Relaxed surfaces of La4Sc4AsBrSe10 (P1)

Miller indices refer to the conventional cell with roughly a = 10.2 Å, b = 10.1 Å, c = 10.2 Å, alpha = 90.0°, beta = 96.0°, gamma = 90.0°. A slab's termination, or an adsorbate's site, needn't be the most stable one. Unless it was free, the lattice is the bulk crystal's, which may come from another functional.

A (001) slab (2 As, 2 Br, 8 La, 8 Sc and 20 Se atoms), relaxed in r2SCAN with the first 14 atoms held:
40
Lattice="10.05 0 0 -0.0057 10.2285 0 0 0 25.9619" pbc="T T F"
Se 5.645 7.74 11.131
Se 2.578 5.561 11.198
As 9.469 7.764 11.162
La 2.597 2.804 12.382
La 2.434 8.24 12.594
Se 5.706 4.249 12.927
Se 4.451 0.492 13.001
As 0.635 0.625 13.043
Se 9.526 4.29 12.959
La 7.602 6.843 13.334
La 7.668 1.965 13.631
Se 4.468 7.284 14.768
Se 0.627 7.325 14.908
Se 7.576 9.46 14.856
Se 5.705 10.03 7.819
Br 9.445 10.163 7.761
La 7.311 2.141 8.551
La 7.559 8.091 8.998
Se 7.56 5.093 9.156
Br 0.48 2.792 9.585
Se 4.563 2.737 9.696
Se 2.472 9.612 9.904
Sc 4.865 0.106 10.321
Sc 0.098 0.06 10.586
Sc 5.159 5.117 10.621
Sc 10.011 5.28 10.679
Se 7.537 0.66 10.934
Se 2.566 4.226 14.948
Sc 4.989 9.896 15.367
Sc 0.163 9.958 15.394
Sc 5.211 4.653 15.65
Sc 9.98 4.672 15.71
Se 7.589 5.515 15.972
Se 5.56 2.068 16.149
Se 9.618 2.099 16.254
Se 2.607 9.946 16.817
La 2.6 6.911 17.056
La 2.585 2.715 17.387
Se 4.459 4.943 18.105
Se 0.745 4.963 18.145

A (01-1) slab (4 As, 4 Br, 16 La, 16 Sc and 40 Se atoms), relaxed in r2SCAN with the first 31 atoms held:
80
Lattice="10.2285 0 0 -1.0748 14.3036 0 0 0 29.2638" pbc="T T F"
La 6.519 11.208 12.264
La 1.144 10.682 12.538
Sc 0.006 0.027 12.661
Se 2.131 7.893 12.792
Sc 4.3 14.297 12.792
Sc -0.429 7.025 12.863
Sc 4.729 7.094 12.913
La 8.239 3.156 13.043
Se 7.281 6.131 12.963
La 2.803 3.117 13.305
Br 1.608 14.163 13.803
Se 5.559 2.262 14.125
Se 0.489 4.859 14.189
Br 8.892 11.951 14.193
Se 5.5 9.215 14.292
Se 9.598 1.284 14.972
Se 5.135 12.929 15.047
Se 4.246 5.69 15.136
Se 9.456 8.378 15.113
Se 2.147 10.735 15.447
La 1.961 7.568 16.037
La 6.839 7.312 16.201
Sc 0.068 3.402 16.406
Sc 5.185 3.507 16.439
Se 7.737 4.37 16.355
Sc 4.731 10.632 16.385
Se 2.677 2.519 16.502
Sc -0.297 10.576 16.589
La 2.68 13.971 16.743
La 7.32 13.734 17.038
Se 7.319 10.593 17.282
Se 8.506 8.507 7.79
Se 9.616 1.134 7.975
Se 4.952 6.001 8.075
Se 3.456 13.268 8.055
Se 2.28 3.474 8.322
La 2.094 0.547 9.129
La 7.044 0.335 9.177
Sc -0.197 3.352 9.339
Sc 9.15 10.345 9.279
Sc 3.998 11.12 9.334
Se 6.643 11.637 9.26
Sc 4.667 3.813 9.377
Se 1.661 9.859 9.377
La 7.312 6.813 9.746
La 2.628 7.019 9.66
Se 7.347 3.516 9.86
Se -0.058 5.853 10.438
Se 5.069 8.651 10.699
Se -0.263 12.655 10.748
Se 4.401 1.472 10.784
As 0.617 2.215 11.513
Se 3.942 5.065 11.485
Se 8.792 9.204 11.587
Se 3.687 11.951 11.764
As 7.768 0.034 11.999
Se -0.016 13.005 17.52
Se 6.185 1.384 17.789
Se 4.254 8.427 17.813
Se 0.977 5.44 17.853
As 0.454 9.09 18.562
Se 4.149 12.182 18.583
Se 9.931 1.906 18.7
Se 4.792 4.776 18.901
La 2.278 3.295 19.475
La 7.631 3.81 19.475
As 7.725 7.007 19.479
Sc 0.084 6.845 19.764
Sc 5.212 7.276 19.946
Se 3.17 0.557 20.035
Sc -0.317 13.738 19.972
Sc 5.925 0.225 20.088
La 2.669 10.189 20.148
La 8.06 10.17 20.095
Se 7.303 13.214 20.096
Br 2.502 7.196 21.144
Br -0.01 4.556 21.311
Se 5.392 9.463 21.302
Se 0.258 11.604 21.303
Se 6.545 2.13 21.518

A (10-1) slab (4 As, 4 Br, 16 La, 16 Sc and 40 Se atoms), relaxed in r2SCAN with the first 32 atoms held:
80
Lattice="10.05 0 0 0.0066 13.6935 0 0 0 29.9179" pbc="T T F"
La 7.545 10.009 12.177
La 7.669 3.261 12.293
Sc 10.02 6.797 12.841
Se 2.563 0.782 12.881
Se 2.498 7.764 12.856
Sc 5.006 6.923 13.042
Sc 5.112 0.029 13.108
Sc 0.025 13.661 13.059
Se 7.589 12.804 13.32
Se 7.536 6.055 13.39
La 2.598 3.627 13.753
La 2.667 10.628 13.815
Se 9.527 2.205 14.471
Se 5.707 2.256 14.462
Br 9.439 9.035 14.494
Se 5.632 9.137 14.45
Br 0.664 5.692 15.447
Se 4.453 5.697 15.447
Se 0.634 12.419 15.424
Se 4.475 12.551 15.487
La 7.603 0.219 16.119
La 7.368 7.184 16.163
Se 2.556 9.364 16.538
Se 2.579 2.664 16.593
Sc 5.101 3.464 16.812
Sc 0.037 3.293 16.91
Sc 5.031 10.342 16.887
Sc 0.127 10.319 17.047
Se 7.583 11.03 17.046
Se 7.612 4.353 17.062
La 2.62 6.61 17.717
La 2.442 13.527 17.652
Se 0.289 5.686 8.009
Br 0.371 12.656 7.961
Se 4.804 5.799 8.116
Se 4.768 12.694 8.055
Se 2.578 2.523 8.622
Se 2.564 9.524 8.662
La 7.409 0.028 8.972
Se 7.548 3.453 9.029
La 7.645 6.42 9.063
Se 7.604 10.805 9.209
Sc 4.915 10.442 9.346
Sc 0.258 3.494 9.37
Sc 4.839 3.594 9.351
Sc 0.219 10.291 9.45
La 2.4 6.78 9.915
La 2.658 13.614 9.999
Se 5.623 8.149 10.713
As 9.519 8.142 10.679
Se 9.561 1.185 10.754
Se 5.542 1.312 10.835
As 0.575 4.608 11.66
Se 4.511 4.699 11.678
Se 0.711 11.493 11.671
Se 4.542 11.531 11.66
Se 5.651 1.262 18.217
Se 9.482 8.017 18.21
As 9.484 1.234 18.278
Se 5.534 8.121 18.296
Se 4.611 4.717 19.134
Se 0.616 4.692 19.153
Se 4.477 11.588 19.171
As 0.584 11.517 19.255
La 7.539 3.302 19.887
La 7.667 10.273 20.019
Sc 9.897 0.023 20.476
Sc 5.223 0.168 20.522
Sc 9.885 6.958 20.542
Sc 5.295 7.027 20.63
Se 2.541 0.385 20.772
Se 2.58 7.04 20.825
La 2.682 3.273 20.869
La 2.534 9.998 20.972
Se 7.595 5.959 21.265
Se 7.545 12.947 21.303
Se 5.357 2.412 21.823
Se 9.827 9.139 21.868
Se 5.369 9.243 21.857
Br 9.813 2.397 21.988

A (100) slab (2 As, 2 Br, 8 La, 8 Sc and 20 Se atoms), relaxed in r2SCAN with the first 14 atoms held:
40
Lattice="10.05 0 0 0.0008 10.2354 0 0 0 25.976" pbc="T T F"
Se 0.685 2.171 11.149
Se 4.548 2.189 11.107
Se 7.588 4.31 11.289
La 7.609 7.131 12.339
La 7.544 1.589 12.6
Se 4.474 5.751 12.927
Se 0.633 5.615 12.983
Se 5.652 9.415 13.001
As 9.475 9.387 13.028
La 2.666 3.221 13.236
La 2.441 8.012 13.651
Se 2.498 0.592 14.722
Se 5.631 2.695 14.769
Br 9.438 2.659 14.874
Se 4.346 10.035 7.809
Br 0.62 10.095 7.77
La 2.619 7.728 8.659
La 2.601 1.772 8.995
Se 2.602 4.777 9.224
Se 5.568 7.173 9.683
Se 9.723 7.161 9.691
Se 7.624 0.379 9.893
Sc 5.259 9.751 10.275
Sc 9.962 9.704 10.537
Sc 5.04 4.823 10.627
Sc 0.118 4.778 10.65
Se 2.591 9.382 10.955
Se 7.566 5.708 14.973
Sc 5.069 0.097 15.34
Sc 9.962 10.173 15.437
Sc 4.901 5.392 15.666
Sc 0.209 5.423 15.759
Se 2.557 4.382 15.932
As 0.512 7.895 16.249
Se 4.525 7.953 16.158
Se 7.491 0.1 16.766
La 7.434 3.159 17.113
La 7.639 7.334 17.358
Se 5.645 5.122 18.131
Se 9.394 4.959 18.157
